Relaxed surfaces of Ir6ZnAl5 (Immm)

Miller indices refer to the conventional cell with roughly a = 4.2 Å, b = 6.0 Å, c = 12.7 Å. A slab's termination, or an adsorbate's site, needn't be the most stable one. Unless it was free, the lattice is the bulk crystal's, which may come from another functional.

A (001) slab with H added as an adsorbate (Al20HIr24Zn4), relaxed in r2SCAN with the first 32 atoms held:
49
Lattice="4.2308 5.9864 0 -4.2308 5.9864 0 0 0 24.9125" pbc="T T F"
Zn -2.115 5.986 5.669
Zn 2.115 5.986 5.669
Al -2.115 2.993 5.85
Al 2.115 2.993 5.85
Ir 0 1.491 6.025
Ir 0 4.495 6.025
Ir 0 7.478 6.025
Ir 0 10.482 6.025
Al 0 0 8.007
Al 0 2.993 8.006
Al 0 5.986 8.007
Al 0 8.98 8.006
Ir -2.115 4.486 8.077
Ir 2.115 4.486 8.077
Ir -2.115 7.487 8.077
Ir 2.115 7.487 8.077
Ir 0 1.486 10.122
Ir 0 4.5 10.122
Al -2.115 5.986 10.142
Al 2.115 5.986 10.142
Ir 0 7.473 10.122
Ir 0 10.487 10.122
Al -2.115 2.993 10.156
Al 2.115 2.993 10.156
Al 0 0 12.257
Zn 0 2.993 12.257
Ir -2.115 4.511 12.257
Ir 2.115 4.511 12.257
Al 0 5.986 12.257
Ir -2.115 7.462 12.257
Ir 2.115 7.462 12.257
Zn 0 8.98 12.257
Ir 0.037 4.499 14.348
Ir -0.031 10.486 14.347
Ir 0 1.486 14.358
Al -2.113 3.008 14.386
Al -2.113 5.971 14.402
Al 2.116 6.009 14.417
Ir 0.001 7.473 14.358
Al -2.115 8.957 14.397
Ir -2.118 4.486 16.399
Ir -2.116 7.451 16.411
Ir 2.114 7.525 16.411
Ir 2.111 4.485 16.486
Al 0.01 3.012 16.588
Al 0.011 5.969 16.568
Al 4.217 5.969 16.564
Al -0.013 8.999 16.584
H 2.215 4.49 18.088

A (001) slab with H added as an adsorbate (Al20HIr24Zn4), relaxed in r2SCAN with the first 32 atoms held:
49
Lattice="4.2308 5.9864 0 -4.2308 5.9864 0 0 0 24.9125" pbc="T T F"
Al 0 0 5.843
Al 0 2.993 5.826
Al 0 5.986 5.843
Al 0 8.98 5.826
Ir -2.115 4.487 6.007
Ir 2.115 4.487 6.007
Ir -2.115 7.486 6.007
Ir 2.115 7.486 6.007
Al -2.115 2.993 8.024
Al 2.115 2.993 8.024
Al -2.115 5.986 8.007
Al 2.115 5.986 8.007
Ir 0 1.486 8.063
Ir 0 4.5 8.063
Ir 0 7.473 8.063
Ir 0 10.487 8.063
Al 0 0 10.156
Zn 0 2.993 10.156
Ir -2.115 4.511 10.156
Ir 2.115 4.511 10.156
Al 0 5.986 10.156
Ir -2.115 7.462 10.156
Ir 2.115 7.462 10.156
Zn 0 8.98 10.156
Ir 0 1.486 12.29
Al -2.115 2.993 12.257
Al 2.115 2.993 12.257
Ir 0 4.5 12.29
Al -2.115 5.986 12.271
Al 2.115 5.986 12.271
Ir 0 7.473 12.29
Ir 0 10.487 12.29
Ir -2.118 4.493 14.339
Ir 2.117 4.484 14.343
Ir -2.124 7.486 14.338
Ir 2.15 7.489 14.333
Al 0.002 3.004 14.408
Al 0.012 5.996 14.394
Al 0.01 8.971 14.4
Al 0 11.963 14.426
Ir -0.016 4.521 16.377
Ir -0.016 7.472 16.374
Ir -0.013 10.438 16.397
Ir -0.029 1.503 16.464
Al 2.088 2.97 16.555
Al 2.115 8.967 16.554
Zn -2.146 5.991 16.737
Zn 2.119 5.984 16.735
H 0.55 1.461 17.973

A (001) slab with H added as an adsorbate (Al20HIr24Zn4), relaxed in r2SCAN with the first 32 atoms held:
49
Lattice="4.2308 5.9864 0 -4.2308 5.9864 0 0 0 24.9125" pbc="T T F"
Al 0 0 5.843
Al 0 2.993 5.826
Al 0 5.986 5.843
Al 0 8.98 5.826
Ir -2.115 4.487 6.007
Ir 2.115 4.487 6.007
Ir -2.115 7.486 6.007
Ir 2.115 7.486 6.007
Al -2.115 2.993 8.024
Al 2.115 2.993 8.024
Al -2.115 5.986 8.007
Al 2.115 5.986 8.007
Ir 0 1.486 8.063
Ir 0 4.5 8.063
Ir 0 7.473 8.063
Ir 0 10.487 8.063
Al 0 0 10.156
Zn 0 2.993 10.156
Ir -2.115 4.511 10.156
Ir 2.115 4.511 10.156
Al 0 5.986 10.156
Ir -2.115 7.462 10.156
Ir 2.115 7.462 10.156
Zn 0 8.98 10.156
Ir 0 1.486 12.29
Al -2.115 2.993 12.257
Al 2.115 2.993 12.257
Ir 0 4.5 12.29
Al -2.115 5.986 12.271
Al 2.115 5.986 12.271
Ir 0 7.473 12.29
Ir 0 10.487 12.29
Ir -2.12 4.49 14.338
Ir 2.122 4.486 14.337
Ir -2.12 7.483 14.338
Ir 2.122 7.487 14.337
Al 0.002 2.986 14.389
Al 0.002 5.986 14.418
Al 4.229 5.986 14.423
Al 0.002 8.987 14.389
Ir -0.008 1.495 16.444
Ir -0.002 4.444 16.376
Ir -0.002 7.529 16.376
Ir -0.008 10.478 16.444
Al -2.118 2.999 16.586
Al -2.118 8.974 16.586
Zn -2.057 5.986 16.714
Zn 2.065 5.986 16.704
H -4.063 5.986 17.459

A (001) slab with OH added as an adsorbate (Al20HIr24OZn4), relaxed in r2SCAN with the first 32 atoms held:
50
Lattice="4.2308 5.9864 0 -4.2308 5.9864 0 0 0 24.9125" pbc="T T F"
Zn -2.115 5.986 5.669
Zn 2.115 5.986 5.669
Al -2.115 2.993 5.85
Al 2.115 2.993 5.85
Ir 0 1.491 6.025
Ir 0 4.495 6.025
Ir 0 7.478 6.025
Ir 0 10.482 6.025
Al 0 0 8.007
Al 0 2.993 8.006
Al 0 5.986 8.007
Al 0 8.98 8.006
Ir -2.115 4.486 8.077
Ir 2.115 4.486 8.077
Ir -2.115 7.487 8.077
Ir 2.115 7.487 8.077
Ir 0 1.486 10.122
Ir 0 4.5 10.122
Al -2.115 5.986 10.142
Al 2.115 5.986 10.142
Ir 0 7.473 10.122
Ir 0 10.487 10.122
Al -2.115 2.993 10.156
Al 2.115 2.993 10.156
Al 0 0 12.257
Zn 0 2.993 12.257
Ir -2.115 4.511 12.257
Ir 2.115 4.511 12.257
Al 0 5.986 12.257
Ir -2.115 7.462 12.257
Ir 2.115 7.462 12.257
Zn 0 8.98 12.257
Ir 0.017 7.474 14.348
Ir -0.002 10.495 14.35
Ir -0.009 1.494 14.407
Al -2.12 3.003 14.375
Ir -0.002 4.495 14.35
Al -2.114 5.994 14.387
Al 2.114 5.98 14.392
Al -2.112 8.975 14.369
Ir -2.123 4.501 16.397
Ir 2.109 4.473 16.395
Ir -2.042 7.489 16.383
Ir 1.984 7.488 16.375
Al 0.001 3.007 16.612
Al -0.012 5.96 16.577
Al -0.012 9.009 16.596
Al 0.001 11.961 16.594
O -0.471 1.494 17.819
H -0.75 1.486 18.744

A (001) slab with OH added as an adsorbate (Al20HIr24OZn4), relaxed in r2SCAN with the first 32 atoms held:
50
Lattice="4.2308 5.9864 0 -4.2308 5.9864 0 0 0 24.9125" pbc="T T F"
Al 0 0 5.843
Al 0 2.993 5.826
Al 0 5.986 5.843
Al 0 8.98 5.826
Ir -2.115 4.487 6.007
Ir 2.115 4.487 6.007
Ir -2.115 7.486 6.007
Ir 2.115 7.486 6.007
Al -2.115 2.993 8.024
Al 2.115 2.993 8.024
Al -2.115 5.986 8.007
Al 2.115 5.986 8.007
Ir 0 1.486 8.063
Ir 0 4.5 8.063
Ir 0 7.473 8.063
Ir 0 10.487 8.063
Al 0 0 10.156
Zn 0 2.993 10.156
Ir -2.115 4.511 10.156
Ir 2.115 4.511 10.156
Al 0 5.986 10.156
Ir -2.115 7.462 10.156
Ir 2.115 7.462 10.156
Zn 0 8.98 10.156
Ir 0 1.486 12.29
Al -2.115 2.993 12.257
Al 2.115 2.993 12.257
Ir 0 4.5 12.29
Al -2.115 5.986 12.271
Al 2.115 5.986 12.271
Ir 0 7.473 12.29
Ir 0 10.487 12.29
Ir -2.093 4.494 14.336
Ir 2.107 7.489 14.323
Al 0.001 2.993 14.391
Ir 2.106 4.48 14.379
Al -0.007 5.985 14.418
Ir -2.119 7.499 14.35
Al 0 8.988 14.394
Al 0.004 11.96 14.369
Ir -0.029 1.452 16.342
Ir -0.103 4.434 16.399
Ir -0.014 7.5 16.392
Ir 0.022 10.505 16.368
Al 2.079 8.961 16.528
Zn -2.118 6.007 16.742
Zn 2.086 6.007 16.662
Al -2.08 8.964 16.656
O 1.354 3.904 18.035
H 0.864 3.443 18.725

A (001) slab with OH added as an adsorbate (Al20HIr24OZn4), relaxed in r2SCAN with the first 32 atoms held:
50
Lattice="4.2308 5.9864 0 -4.2308 5.9864 0 0 0 24.9125" pbc="T T F"
Al 0 0 5.843
Al 0 2.993 5.826
Al 0 5.986 5.843
Al 0 8.98 5.826
Ir -2.115 4.487 6.007
Ir 2.115 4.487 6.007
Ir -2.115 7.486 6.007
Ir 2.115 7.486 6.007
Al -2.115 2.993 8.024
Al 2.115 2.993 8.024
Al -2.115 5.986 8.007
Al 2.115 5.986 8.007
Ir 0 1.486 8.063
Ir 0 4.5 8.063
Ir 0 7.473 8.063
Ir 0 10.487 8.063
Al 0 0 10.156
Zn 0 2.993 10.156
Ir -2.115 4.511 10.156
Ir 2.115 4.511 10.156
Al 0 5.986 10.156
Ir -2.115 7.462 10.156
Ir 2.115 7.462 10.156
Zn 0 8.98 10.156
Ir 0 1.486 12.29
Al -2.115 2.993 12.257
Al 2.115 2.993 12.257
Ir 0 4.5 12.29
Al -2.115 5.986 12.271
Al 2.115 5.986 12.271
Ir 0 7.473 12.29
Ir 0 10.487 12.29
Ir 2.109 4.501 14.323
Ir -2.122 7.472 14.323
Al 0.003 2.993 14.379
Ir -2.104 4.471 14.37
Al -4.228 5.989 14.402
Al 0.003 5.984 14.402
Ir 2.127 7.502 14.37
Al -0.01 8.98 14.398
Ir 0.131 1.531 16.376
Ir 0.131 4.455 16.376
Ir 0 7.452 16.387
Ir 0 10.508 16.387
Al -2.015 8.98 16.508
Al 1.975 8.98 16.599
Zn -2.071 5.953 16.703
Zn 2.16 6.02 16.703
O -1.039 2.993 17.923
H -1.112 2.993 18.881
